Relaxed surfaces of TiSn9O20 (C2/m)

Miller indices refer to the conventional cell with roughly a = 14.4 Å, b = 6.7 Å, c = 7.4 Å, beta = 92.4°. A slab's termination, or an adsorbate's site, needn't be the most stable one. Unless it was free, the lattice is the bulk crystal's, which may come from another functional.

A (10-1) slab (80 O, 36 Sn and 4 Ti atoms), relaxed in r2SCAN:
120
Lattice="6.7054 0 0 0 15.8943 0 0 0 27.3903" pbc="T T F"
O 0 7.948 7.234
O 0 1.481 7.336
O 0 4.716 7.268
O 0 11.171 7.261
O 0 14.421 7.321
Ti 0 -0.001 8.327
Sn 0 6.347 8.398
Sn 0 9.544 8.401
O 2.074 0.004 8.517
O 4.631 0.004 8.517
Sn 0 3.156 8.485
O 2.106 3.164 8.53
O 4.599 3.164 8.53
O 2.106 6.35 8.506
O 4.6 6.35 8.506
O 2.107 9.536 8.517
O 4.598 9.536 8.517
Sn 0 12.741 8.468
O 2.107 12.736 8.497
O 4.599 12.736 8.497
Sn 3.353 1.568 8.823
Sn 3.353 4.765 8.843
Sn 3.353 7.937 8.839
Sn 3.353 11.134 8.791
Sn 3.353 14.334 8.807
O 0 1.591 9.875
O 0 4.786 9.887
O 0 7.943 9.865
O 0 11.112 9.876
O 0 14.308 9.853
O 3.353 1.6 10.81
O 3.353 4.828 10.827
O 3.353 7.894 10.822
O 3.353 11.108 10.778
O 3.353 14.312 10.793
Sn 0 1.594 11.88
Sn 0 4.797 11.904
Sn 0 7.929 11.89
Sn 0 11.123 11.896
Sn 0 14.297 11.86
O 1.316 3.2 12.014
O 5.389 3.2 12.014
O 1.366 6.366 12.014
O 5.339 6.366 12.014
O 1.312 9.53 12.023
O 5.393 9.53 12.023
O 1.318 12.707 11.963
O 5.387 12.707 11.963
O 1.31 15.884 12.023
O 5.395 15.884 12.023
Sn 3.353 3.216 12.15
Sn 3.353 9.505 12.131
Sn 3.353 12.703 12.124
Sn 3.353 0.006 12.153
Ti 3.353 6.354 12.19
O 3.353 1.608 13.418
O 3.353 4.875 13.389
O 3.353 7.858 13.378
O 3.353 11.112 13.402
O 3.353 14.287 13.406
O 0 1.573 13.972
O 0 4.788 13.985
O 0 7.963 13.989
O 0 11.217 14.012
O 0 14.2 14.001
Sn 0 3.174 15.237
Ti 0 12.721 15.201
Sn 0 15.859 15.241
Sn 0 6.372 15.266
Sn 0 9.57 15.26
O 2.043 3.191 15.367
O 4.663 3.191 15.367
O 2.034 6.368 15.428
O 4.671 6.368 15.428
O 2.041 9.545 15.367
O 4.665 9.545 15.367
O 1.987 12.708 15.377
O 4.719 12.708 15.377
O 2.036 15.875 15.376
O 4.669 15.875 15.376
Sn 3.353 1.586 15.511
Sn 3.353 4.778 15.53
Sn 3.353 7.951 15.494
Sn 3.353 11.146 15.5
Sn 3.353 14.277 15.486
O 0 1.581 16.58
O 0 4.762 16.597
O 0 7.967 16.612
O 0 11.181 16.569
O 0 14.247 16.564
O 3.353 1.59 17.515
O 3.353 4.767 17.537
O 3.353 7.963 17.515
O 3.353 11.132 17.525
O 3.353 14.289 17.504
Sn 0 14.31 18.547
Sn 0 1.613 18.568
Sn 0 4.741 18.583
Sn 0 7.941 18.599
Sn 0 11.138 18.552
O 1.247 0.017 18.86
Sn 3.353 0.025 18.905
O 5.459 0.017 18.86
O 1.278 3.176 18.873
O 5.427 3.176 18.873
O 1.246 6.338 18.893
Sn 3.353 6.334 18.923
O 5.459 6.338 18.893
O 1.245 9.539 18.874
O 5.46 9.539 18.874
O 1.247 12.725 18.885
O 5.458 12.725 18.885
Sn 3.353 9.531 18.989
Sn 3.353 12.727 18.992
Ti 3.353 3.182 19.063
O 3.353 1.7 20.054
O 3.353 4.654 20.069
O 3.353 7.904 20.129
O 3.353 14.359 20.122
O 3.353 11.127 20.156

A (010) slab (80 O, 36 Sn and 4 Ti atoms), relaxed in r2SCAN:
120
Lattice="7.4251 0 0 -0.6228 14.3652 0 0 0 27.4574" pbc="T T F"
O 0 0 7.333
O 1.342 2.893 7.277
O 2.78 5.731 7.256
O 4.023 8.634 7.256
O 5.46 11.472 7.277
Sn 2.029 4.34 8.432
Sn 3.401 7.183 8.436
Sn 4.773 10.025 8.432
Sn 0.683 1.459 8.462
O 3.952 3.424 8.544
O 2.85 10.941 8.544
Sn 6.119 12.906 8.462
O 2.579 0.526 8.56
O 6.208 2.359 8.599
O 0.14 5.295 8.603
O 5.368 6.353 8.607
O 1.434 8.012 8.607
O 6.662 9.07 8.603
O 0.595 12.007 8.599
O 4.223 13.839 8.56
Sn 4.387 1.453 8.845
Sn 2.415 12.912 8.845
Sn 5.756 4.359 8.854
Sn 1.046 10.006 8.854
Ti -0.311 7.183 8.957
O 1.368 2.861 9.901
O 2.757 5.727 9.891
O 4.045 8.638 9.891
O 5.434 11.504 9.901
O 0 0 10.005
O 4.354 1.445 10.831
O 5.764 4.307 10.847
O -0.311 7.183 10.759
O 1.038 10.058 10.847
O 2.449 12.921 10.831
Ti 0 0 11.853
Sn 1.354 2.838 11.919
Sn 2.731 5.732 11.909
Sn 4.071 8.633 11.909
Sn 5.448 11.527 11.919
O 1.809 0.807 12.034
O 6.909 1.915 12.027
O 3.229 3.728 12.029
O 0.853 4.862 12.006
O 4.6 6.628 12.008
O 2.202 7.737 12.008
O 5.949 9.503 12.006
O 3.573 10.637 12.029
O -0.107 12.45 12.027
O 4.993 13.558 12.034
Sn 3.713 0 12.181
Sn 5.084 2.856 12.178
Sn 6.44 5.746 12.202
Sn 0.362 8.619 12.202
Sn 1.718 11.509 12.178
O -0.311 7.183 13.441
O 4.359 1.446 13.459
O 5.768 4.296 13.461
O 1.034 10.069 13.461
O 2.443 12.919 13.459
O 0 0 14.016
O 1.345 2.887 13.997
O 2.754 5.737 13.998
O 4.048 8.629 13.998
O 5.457 11.479 13.997
Sn 0.674 1.436 15.255
Sn 2.03 4.326 15.279
Sn 3.401 7.183 15.277
Sn 4.772 10.039 15.279
Sn 6.128 12.929 15.255
O 2.514 0.554 15.449
O 3.884 3.454 15.429
O 0.205 5.268 15.43
O 5.305 6.375 15.424
O 1.498 7.99 15.424
O 6.597 9.097 15.43
O 2.918 10.911 15.429
O 4.289 13.811 15.449
Sn 4.383 1.45 15.548
O 6.261 2.32 15.452
Sn 5.76 4.345 15.539
Sn 1.042 10.021 15.539
O 0.541 12.045 15.452
Sn 2.419 12.915 15.548
Ti -0.311 7.183 15.604
O 1.35 2.875 16.611
O 2.76 5.738 16.627
O 4.042 8.627 16.627
O 5.452 11.49 16.611
O 0 0 16.698
O -0.311 7.183 17.453
O 4.356 1.455 17.566
O 5.746 4.321 17.557
O 1.057 10.044 17.557
O 2.446 12.91 17.566
Ti 0 0 18.5
Sn 1.358 2.823 18.603
Sn 2.726 5.73 18.613
Sn 4.076 8.636 18.613
Sn 5.444 11.542 18.603
O 1.746 0.829 18.851
O 6.974 1.887 18.855
O 3.161 3.759 18.913
O 0.906 4.824 18.859
O 4.535 6.657 18.897
O 2.267 7.708 18.897
O 5.896 9.541 18.859
O 3.641 10.606 18.913
O -0.171 12.478 18.855
O 5.057 13.536 18.851
Sn 3.713 0 19.022
Sn 5.085 2.843 19.025
Sn 6.43 5.723 18.996
Sn 0.372 8.642 18.996
Sn 1.718 11.523 19.025
O -0.311 7.183 20.125
O 4.334 1.451 20.202
O 5.771 4.289 20.18
O 1.031 10.076 20.18
O 2.468 12.914 20.202

A (11-1) slab (60 O, 27 Sn and 3 Ti atoms), relaxed in r2SCAN with the first 40 atoms held:
90
Lattice="7.9327 0 0 3.1255 9.5039 0 0 0 28.4404" pbc="T T F"
O 6.088 0.214 11.604
O 3.499 2.176 11.579
O 9.018 3.977 11.578
O 6.404 5.911 11.591
O 3.853 7.802 11.601
O 6.247 3.073 12.115
O 3.681 4.934 12.093
O 9.086 6.846 12.137
O 6.549 8.785 12.098
O 0.85 1.133 12.152
Sn 2.688 0.946 13.048
Sn 8.081 2.854 13.038
Sn 5.51 4.765 13.043
Sn 2.992 6.632 13.053
Sn 8.353 8.543 13.058
O 4.526 0.759 13.944
O 1.953 2.612 13.998
O 7.349 4.55 13.959
O 4.821 6.463 14.003
O 10.188 8.323 13.981
O 7.221 1.679 14.492
O 4.649 3.595 14.495
O 2.098 5.486 14.505
O 7.417 7.419 14.518
O 5.003 9.221 14.517
Sn 5.391 1.9 15.409
Sn 2.82 3.792 15.43
Sn 8.185 5.713 15.425
Ti 5.668 7.598 15.42
Sn 3.15 9.483 15.414
O 6.113 0.206 16.335
O 3.562 2.097 16.344
O 8.922 4.012 16.347
O 6.333 5.975 16.323
O 3.919 7.776 16.322
O 6.257 3.08 16.841
O 6.515 8.733 16.837
O 0.862 1.141 16.88
O 3.684 4.932 16.895
O 9.081 6.872 16.858
O 1.069 1.442 7.224
O 3.847 5.151 7.215
O 9.233 7.043 7.232
O 6.705 9.004 7.226
O 6.4 3.256 7.259
Sn 2.67 0.93 8.288
Sn 8.051 2.819 8.299
Sn 5.464 4.683 8.28
Sn 2.933 6.569 8.274
Sn 8.328 8.495 8.258
O 4.587 0.846 9.145
O 4.887 6.543 9.105
O 10.257 8.423 9.131
O 2.052 2.755 9.228
O 7.424 4.632 9.152
O 7.226 1.725 9.788
O 4.607 3.647 9.801
O 2.183 5.456 9.798
O 7.539 7.416 9.775
O 4.966 9.33 9.77
Sn 5.356 1.918 10.685
Ti 2.83 3.785 10.68
Sn 8.25 5.685 10.678
Sn 5.679 7.6 10.66
Sn 11.044 9.496 10.679
Sn 2.69 0.931 17.775
Sn 8.062 2.842 17.813
Sn 5.522 4.752 17.81
Sn 2.99 6.658 17.779
Sn 8.347 8.544 17.778
O 4.55 0.779 18.708
O 2.003 2.664 18.672
O 7.388 4.598 18.681
O 4.82 6.473 18.723
O 10.217 8.389 18.658
O 2.178 5.605 19.319
O 7.565 7.495 19.339
O 5.036 9.384 19.324
O 7.27 1.8 19.355
O 4.754 3.677 19.354
Sn 2.844 3.759 20.142
Sn 11.009 9.496 20.148
Ti 5.252 1.73 20.168
Sn 8.194 5.648 20.212
Sn 5.628 7.564 20.22
O 6.146 0.461 21.093
O 3.784 2.222 21.091
O 9.165 4.217 21.233
O 3.977 8.087 21.242
O 6.571 6.147 21.27
